Relaxed surfaces of Mo35C4 (I4/mmm)

Miller indices refer to the conventional cell with roughly a = 3.1 Å, c = 117.2 Å. A slab's termination, or an adsorbate's site, needn't be the most stable one. Unless it was free, the lattice is the bulk crystal's, which may come from another functional.

A (001) slab (4 C and 35 Mo atoms), relaxed in r2SCAN:
39
Lattice="3.1222 0 0 0 3.1222 0 0 0 71.2505" pbc="T T F"
C 0 0 7.245
Mo 1.561 1.561 7.53
Mo 0 0 9.373
Mo 1.561 1.561 11.439
C 0 0 11.485
Mo 0 0 13.516
Mo 1.561 1.561 15.015
Mo 0 0 16.625
Mo 1.561 1.561 18.181
Mo 0 0 19.789
Mo 1.561 1.561 21.357
Mo 0 0 22.954
Mo 1.561 1.561 24.527
Mo 0 0 26.118
Mo 1.561 1.561 27.697
Mo 0 0 29.285
Mo 1.561 1.561 30.868
Mo 0 0 32.455
Mo 1.561 1.561 34.04
Mo 0 0 35.625
Mo 1.561 1.561 37.211
Mo 0 0 38.795
Mo 1.561 1.561 40.382
Mo 0 0 41.965
Mo 1.561 1.561 43.553
Mo 0 0 45.133
Mo 1.561 1.561 46.724
Mo 0 0 48.296
Mo 1.561 1.561 49.893
Mo 0 0 51.461
Mo 1.561 1.561 53.07
Mo 0 0 54.625
Mo 1.561 1.561 56.236
Mo 0 0 57.735
C 0 0 59.765
Mo 1.561 1.561 59.811
Mo 0 0 61.877
Mo 1.561 1.561 63.721
C 0 0 64.005
